Relaxed crystal structures

Er4Ir7Ge6 (Im-3m), relaxed in r2SCAN:
{"group": "Im-3m", "cell": {"a": 8.306}, "sites": [["Er", "8c", 0.25, 0.25, 0.25], ["Ir", "2a", 0, 0, 0], ["Ir", "12d", 0.25, 0, 0.5], ["Ge", "12e", 0.3179, 0, 0]]}

Lu4Rh7Ge6 (Im-3m), relaxed in r2SCAN:
{"group": "Im-3m", "cell": {"a": 8.258}, "sites": [["Lu", "8c", 0.25, 0.25, 0.25], ["Rh", "2a", 0, 0, 0], ["Rh", "12d", 0.25, 0, 0.5], ["Ge", "12e", 0.319, 0, 0]]}

La4Mg7Ge6 (C2/m), relaxed in r2SCAN:
{"group": "C2/m", "cell": {"a": 16.904, "b": 4.466, "c": 12.681, "beta": 122.15}, "sites": [["La", "4i", 0.3695, 0, 0.1592], ["La", "4i", 0.2666, 0, 0.3899], ["Mg", "4i", 0.6874, 0, 0.1558], ["Mg", "4i", 0.0384, 0, 0.1373], ["Mg", "4i", 0.0587, 0, 0.3936], ["Mg", "2d", 0.5, 0, 0.5], ["Ge", "4i", 0.148, 0, 0.0288], ["Ge", "4i", 0.6043, 0, 0.3075], ["Ge", "4i", 0.8798, 0, 0.3504]]}

Ac4Mg7Ge6 (C2/m), relaxed in r2SCAN:
{"group": "C2/m", "cell": {"a": 17.31, "b": 4.555, "c": 12.948, "beta": 122.12}, "sites": [["Ac", "4i", 0.3693, 0, 0.1586], ["Ac", "4i", 0.2662, 0, 0.39], ["Mg", "4i", 0.6835, 0, 0.1554], ["Mg", "4i", 0.0367, 0, 0.1359], ["Mg", "4i", 0.0567, 0, 0.3922], ["Mg", "2d", 0.5, 0, 0.5], ["Ge", "4i", 0.146, 0, 0.0341], ["Ge", "4i", 0.6004, 0, 0.3038], ["Ge", "4i", 0.882, 0, 0.3536]]}

Ca7La4Ge6 (C2/m), relaxed in r2SCAN:
{"group": "C2/m", "cell": {"a": 18.17, "b": 4.72, "c": 13.526, "beta": 120.44}, "sites": [["La", "4i", 0.3542, 0, 0.1524], ["La", "4i", 0.2677, 0, 0.3956], ["Ca", "4i", 0.6901, 0, 0.1573], ["Ca", "4i", 0.0369, 0, 0.1412], ["Ca", "4i", 0.0636, 0, 0.4007], ["Ca", "2d", 0.5, 0, 0.5], ["Ge", "4i", 0.1501, 0, 0.0149], ["Ge", "4i", 0.6164, 0, 0.3213], ["Ge", "4i", 0.8766, 0, 0.3425]]}

Er4Mg7Ge6 (C2/m), relaxed in r2SCAN:
{"group": "C2/m", "cell": {"a": 16.197, "b": 4.308, "c": 12.216, "beta": 121.95}, "sites": [["Er", "4i", 0.3682, 0, 0.1614], ["Er", "4i", 0.2678, 0, 0.3875], ["Mg", "4i", 0.6902, 0, 0.1503], ["Mg", "4i", 0.0423, 0, 0.1408], ["Mg", "4i", 0.0644, 0, 0.3994], ["Mg", "2d", 0.5, 0, 0.5], ["Ge", "4i", 0.1488, 0, 0.0147], ["Ge", "4i", 0.6146, 0, 0.317], ["Ge", "4i", 0.8769, 0, 0.3432]]}

Dy4Mg7Ge6 (C2/m), relaxed in r2SCAN:
{"group": "C2/m", "cell": {"a": 16.294, "b": 4.327, "c": 12.281, "beta": 122.08}, "sites": [["Dy", "4i", 0.3685, 0, 0.1609], ["Dy", "4i", 0.2676, 0, 0.3875], ["Mg", "4i", 0.6902, 0, 0.1513], ["Mg", "4i", 0.0418, 0, 0.1404], ["Mg", "4i", 0.0636, 0, 0.3984], ["Mg", "2d", 0.5, 0, 0.5], ["Ge", "4i", 0.1488, 0, 0.0168], ["Ge", "4i", 0.6132, 0, 0.3157], ["Ge", "4i", 0.8774, 0, 0.3442]]}

La7Al4Ge6 (Cmmm), relaxed in r2SCAN:
{"group": "Cmmm", "cell": {"a": 4.337, "b": 45.803, "c": 4.349}, "sites": [["La", "2a", 0, 0, 0], ["La", "4i", 0, 0.5827, 0], ["La", "4j", 0, 0.6608, 0.5], ["La", "4i", 0, 0.2139, 0], ["Al", "4j", 0, 0.5278, 0.5], ["Al", "4j", 0, 0.1097, 0.5], ["Ge", "4j", 0, 0.0554, 0.5], ["Ge", "4i", 0, 0.1403, 0], ["Ge", "4j", 0, 0.7317, 0.5]]}

LaGe (Cmcm), relaxed in r2SCAN:
{"group": "Cmcm", "cell": {"a": 4.591, "b": 11.41, "c": 4.13}, "sites": [["La", "4c", 0, 0.1401, 0.25], ["Ge", "4c", 0, 0.4247, 0.25]]}

Ca7Al4Ge6 (Cmmm), relaxed in r2SCAN:
{"group": "Cmmm", "cell": {"a": 4.121, "b": 44.121, "c": 4.515}, "sites": [["Ca", "2a", 0, 0, 0], ["Ca", "4i", 0, 0.5848, 0], ["Ca", "4i", 0, 0.1621, 0], ["Ca", "4j", 0, 0.7167, 0.5], ["Al", "4j", 0, 0.5285, 0.5], ["Al", "4j", 0, 0.1134, 0.5], ["Ge", "4j", 0, 0.0578, 0.5], ["Ge", "4j", 0, 0.6456, 0.5], ["Ge", "4i", 0, 0.2319, 0]]}

Ca7Al4Ge6 (Cmmm), relaxed in PBEsol:
{"group": "Cmmm", "cell": {"a": 4.102, "b": 44.072, "c": 4.428}, "sites": [["Ca", "2a", 0, 0, 0], ["Ca", "4i", 0, 0.585, 0], ["Ca", "4i", 0, 0.1627, 0], ["Ca", "4j", 0, 0.7167, 0.5], ["Al", "4j", 0, 0.5285, 0.5], ["Al", "4j", 0, 0.1136, 0.5], ["Ge", "4j", 0, 0.058, 0.5], ["Ge", "4j", 0, 0.6459, 0.5], ["Ge", "4i", 0, 0.2318, 0]]}

Ca7Zn4Ge6 (Cmmm), relaxed in r2SCAN:
{"group": "Cmmm", "cell": {"a": 4.158, "b": 43.23, "c": 4.447}, "sites": [["Ca", "2a", 0, 0, 0], ["Ca", "4i", 0, 0.5828, 0], ["Ca", "4i", 0, 0.1597, 0], ["Ca", "4j", 0, 0.7157, 0.5], ["Zn", "4j", 0, 0.528, 0.5], ["Zn", "4j", 0, 0.1118, 0.5], ["Ge", "4j", 0, 0.056, 0.5], ["Ge", "4j", 0, 0.6427, 0.5], ["Ge", "4i", 0, 0.2318, 0]]}

Ca7Al4Ge6 (Amm2), relaxed in r2SCAN:
{"group": "Amm2", "cell": {"a": 4.52, "b": 4.105, "c": 44.328}, "sites": [["Ca", "2a", 0, 0, 0], ["Ca", "2a", 0, 0, 0.579], ["Ca", "2a", 0, 0, 0.4261], ["Ca", "2b", 0.5, 0, 0.1319], ["Ca", "2b", 0.5, 0, 0.8715], ["Ca", "2b", 0.5, 0, 0.7093], ["Ca", "2b", 0.5, 0, 0.2947], ["Al", "2b", 0.5, 0, 0.5302], ["Al", "2a", 0, 0, 0.1808], ["Al", "2a", 0, 0, 0.8229], ["Al", "2a", 0, 0, 0.7659], ["Ge", "2b", 0.5, 0, 0.4744], ["Ge", "2b", 0.5, 0, 0.0615], ["Ge", "2b", 0.5, 0, 0.9407], ["Ge", "2a", 0, 0, 0.6488], ["Ge", "2a", 0, 0, 0.3554], ["Ge", "2a", 0, 0, 0.2363]]}

Ca7Al4Ge6 (C2/m), relaxed in r2SCAN:
{"group": "C2/m", "cell": {"a": 44.163, "b": 4.094, "c": 4.574, "beta": 90.3}, "sites": [["Ca", "2a", 0, 0, 0], ["Ca", "4i", 0.5778, 0, 0.004], ["Ca", "4i", 0.1315, 0, 0.5045], ["Ca", "4i", 0.7083, 0, 0.5242], ["Al", "4i", 0.5286, 0, 0.5014], ["Al", "4i", 0.1806, 0, 1.007], ["Ge", "4i", 0.0611, 0, 0.5032], ["Ge", "4i", 0.6485, 0, 0.0056], ["Ge", "4i", 0.2361, 0, 0.0915]]}
